Relaxed crystal structures

GaAlO3 (R32), relaxed in HSE06:
{"group": "R32", "cell": {"a": 4.871, "c": 13.202}, "sites": [["Ga", "6c", 0, 0, 0.1043], ["Al", "6c", 0, 0, 0.3972], ["O", "9d", 0.3163, 0, 0], ["O", "9e", 0.7055, 0, 0.5]]}

Tb2GaAlO6 (P21/c), relaxed in HSE06:
{"group": "P2_1/n", "cell": {"a": 5.229, "b": 5.437, "c": 7.469, "beta": 90.01}, "sites": [["Tb", "4e", 0.9851, 0.06, 0.2502], ["Al", "2c", 0, 0.5, 0], ["Ga", "2b", 0.5, 0, 0], ["O", "4e", 0.0929, 0.4731, 0.2451], ["O", "4e", 0.7071, 0.3022, 0.0479], ["O", "4e", 0.697, 0.2928, 0.4505]]}

Gd2GaAlO6 (P21/c), relaxed in HSE06:
{"group": "P2_1/n", "cell": {"a": 5.279, "b": 5.435, "c": 7.524, "beta": 89.97}, "sites": [["Gd", "4e", 0.9871, 0.0536, 0.2501], ["Al", "2c", 0, 0.5, 0], ["Ga", "2b", 0.5, 0, 0], ["O", "4e", 0.0868, 0.4767, 0.2451], ["O", "4e", 0.7108, 0.2988, 0.0452], ["O", "4e", 0.7008, 0.2896, 0.4535]]}

NdTbGaAlO6 (P21), relaxed in HSE06:
{"group": "P2_1", "cell": {"a": 5.299, "b": 5.428, "c": 7.559, "beta": 89.96}, "sites": [["Tb", "2a", 0.7379, 0.055, 0.0003], ["Nd", "2a", 0.7618, 0.955, 0.5002], ["Al", "2a", 0.7524, 0.5008, 0.7545], ["Ga", "2a", 0.2489, 0.0014, 0.7542], ["O", "2a", 0.8403, 0.4739, 0.9955], ["O", "2a", 0.6763, 0.5146, 0.5052], ["O", "2a", 0.4647, 0.2962, 0.7989], ["O", "2a", 0.0367, 0.7043, 0.7128], ["O", "2a", 0.4538, 0.2871, 0.2], ["O", "2a", 0.0454, 0.7133, 0.2884]]}

NdTbGaAlO6 (P-1), relaxed in HSE06:
{"group": "P-1", "cell": {"a": 5.305, "b": 5.423, "c": 7.555, "alpha": 89.93, "beta": 89.94, "gamma": 90.42}, "sites": [["Tb", "2i", 0.9875, 0.0511, 0.2499], ["Nd", "2i", 0.511, 0.5458, 0.2498], ["Al", "1c", 0, 0.5, 0], ["Al", "1f", 0.5, 0, 0.5], ["Ga", "1d", 0.5, 0, 0], ["Ga", "1g", 0, 0.5, 0.5], ["O", "2i", 0.0749, 0.4715, 0.2451], ["O", "2i", 0.4106, 0.9881, 0.2548], ["O", "2i", 0.717, 0.2922, 0.0403], ["O", "2i", 0.7873, 0.7975, 0.4538], ["O", "2i", 0.708, 0.2824, 0.458], ["O", "2i", 0.7982, 0.7895, 0.0466]]}

NdTbGaAlO6 (P-1), relaxed in r2SCAN:
{"group": "P-1", "cell": {"a": 5.317, "b": 5.416, "c": 7.564, "alpha": 89.93, "beta": 89.94, "gamma": 90.44}, "sites": [["Tb", "2i", 0.9881, 0.0493, 0.2498], ["Nd", "2i", 0.5102, 0.5432, 0.25], ["Al", "1c", 0, 0.5, 0], ["Al", "1f", 0.5, 0, 0.5], ["Ga", "1d", 0.5, 0, 0], ["Ga", "1g", 0, 0.5, 0.5], ["O", "2i", 0.0733, 0.4727, 0.2451], ["O", "2i", 0.4118, 0.9899, 0.2548], ["O", "2i", 0.7184, 0.291, 0.0397], ["O", "2i", 0.7863, 0.7965, 0.4544], ["O", "2i", 0.7094, 0.2812, 0.4588], ["O", "2i", 0.7972, 0.7886, 0.0458]]}

GdGaO3 (Pnma), relaxed in HSE06:
{"group": "Pbnm", "cell": {"a": 5.321, "b": 5.541, "c": 7.612}, "sites": [["Gd", "4c", 0.9844, 0.0606, 0.25], ["Ga", "4b", 0.5, 0, 0], ["O", "4c", 0.0972, 0.4705, 0.25], ["O", "8d", 0.7004, 0.2992, 0.0507]]}

GdYGaAlO6 (P-1), relaxed in HSE06:
{"group": "P-1", "cell": {"a": 5.244, "b": 5.438, "c": 7.488, "alpha": 89.97, "beta": 90, "gamma": 90.18}, "sites": [["Y", "2i", 0.9854, 0.0592, 0.2503], ["Gd", "2i", 0.5142, 0.5574, 0.2498], ["Al", "1c", 0, 0.5, 0], ["Al", "1f", 0.5, 0, 0.5], ["Ga", "1d", 0.5, 0, 0], ["Ga", "1g", 0, 0.5, 0.5], ["O", "2i", 0.0886, 0.4697, 0.2451], ["O", "2i", 0.4047, 0.9768, 0.2549], ["O", "2i", 0.7086, 0.3003, 0.0463], ["O", "2i", 0.7937, 0.803, 0.4513], ["O", "2i", 0.699, 0.2906, 0.4519], ["O", "2i", 0.8041, 0.7941, 0.05]]}

Gd2ScGaO6 (P21/c), relaxed in HSE06:
{"group": "P2_1/n", "cell": {"a": 5.395, "b": 5.642, "c": 7.78, "beta": 90.38}, "sites": [["Gd", "4e", 0.9826, 0.0606, 0.2505], ["Sc", "2c", 0, 0.5, 0], ["Ga", "2b", 0.5, 0, 0], ["O", "4e", 0.1095, 0.4603, 0.2563], ["O", "4e", 0.691, 0.2963, 0.0581], ["O", "4e", 0.7037, 0.3063, 0.4436]]}

Ca2GaTaO6 (P21/c), relaxed in HSE06:
{"group": "P2_1/n", "cell": {"a": 5.406, "b": 5.515, "c": 7.697, "beta": 90.18}, "sites": [["Ca", "4e", 0.9899, 0.0442, 0.2514], ["Ta", "2c", 0, 0.5, 0], ["Ga", "2b", 0.5, 0, 0], ["O", "4e", 0.0828, 0.4767, 0.2497], ["O", "4e", 0.7076, 0.2927, 0.0423], ["O", "4e", 0.706, 0.2904, 0.4556]]}

CaGdGaHfO6 (Pc), relaxed in r2SCAN:
{"group": "Pn", "cell": {"a": 5.436, "b": 5.629, "c": 7.801, "beta": 90.46}, "sites": [["Gd", "2a", 0.985, 0.8103, 0.25], ["Ca", "2a", 0.014, 0.7015, 0.7477], ["Hf", "2a", 0.0009, 0.2563, -0.001], ["Ga", "2a", 0.5004, 0.7474, -0.0018], ["O", "2a", 0.096, 0.2152, 0.2537], ["O", "2a", 0.8942, 0.2835, 0.7428], ["O", "2a", 0.7017, 0.0408, 0.0494], ["O", "2a", 0.3124, 0.4529, 0.944], ["O", "2a", 0.7118, 0.045, 0.4466], ["O", "2a", 0.3009, 0.4414, 0.5527]]}

GdLuGaAlO6 (P-1), relaxed in HSE06:
{"group": "P-1", "cell": {"a": 5.212, "b": 5.433, "c": 7.465, "alpha": 89.94, "beta": 90, "gamma": 90.31}, "sites": [["Lu", "2i", 0.9835, 0.0624, 0.2501], ["Gd", "2i", 0.5149, 0.5598, 0.2497], ["Al", "1c", 0, 0.5, 0], ["Al", "1f", 0.5, 0, 0.5], ["Ga", "1d", 0.5, 0, 0], ["Ga", "1g", 0, 0.5, 0.5], ["O", "2i", 0.0897, 0.4641, 0.245], ["O", "2i", 0.396, 0.9768, 0.2549], ["O", "2i", 0.707, 0.3013, 0.0471], ["O", "2i", 0.7967, 0.8062, 0.4478], ["O", "2i", 0.6975, 0.291, 0.4504], ["O", "2i", 0.8076, 0.7976, 0.0532]]}

GdLuGaAlO6 (I41/a), relaxed in HSE06:
{"group": "I4_1/a", "origin": 2, "cell": {"a": 12.427, "c": 12.338}, "sites": [["Gd", "16f", 0.1237, -0.0052, 0.7588], ["Lu", "8e", 0, 0.25, 0.3704], ["Lu", "8d", 0, 0, 0.5], ["Al", "8c", 0, 0, 0], ["Al", "4a", 0, 0.25, 0.125], ["Al", "4b", 0, 0.25, 0.625], ["Ga", "16f", 0.1253, 0.0087, 0.2433], ["O", "16f", 0.0257, 0.0668, 0.3381], ["O", "16f", 0.0329, 0.9489, 0.1427], ["O", "16f", 0.2262, 0.1078, 0.1975], ["O", "16f", 0.2183, 0.913, 0.309], ["O", "16f", 0.9384, 0.1637, 0.5285], ["O", "16f", 0.8985, 0.2065, 0.2173]]}

GdLuGaAlO6 (P21), relaxed in HSE06:
{"group": "P2_1", "cell": {"a": 5.208, "b": 5.433, "c": 7.469, "beta": 90.02}, "sites": [["Lu", "2a", 0.734, 0.065, 0.0007], ["Gd", "2a", 0.7654, 0.9419, 0.5001], ["Al", "2a", 0.7527, 0.5002, 0.7542], ["Ga", "2a", 0.2488, 0.001, 0.754], ["O", "2a", 0.855, 0.4647, 0.9954], ["O", "2a", 0.6616, 0.5235, 0.5054], ["O", "2a", 0.4562, 0.3039, 0.8049], ["O", "2a", 0.0461, 0.696, 0.7058], ["O", "2a", 0.4445, 0.2945, 0.1934], ["O", "2a", 0.0547, 0.7056, 0.2961]]}
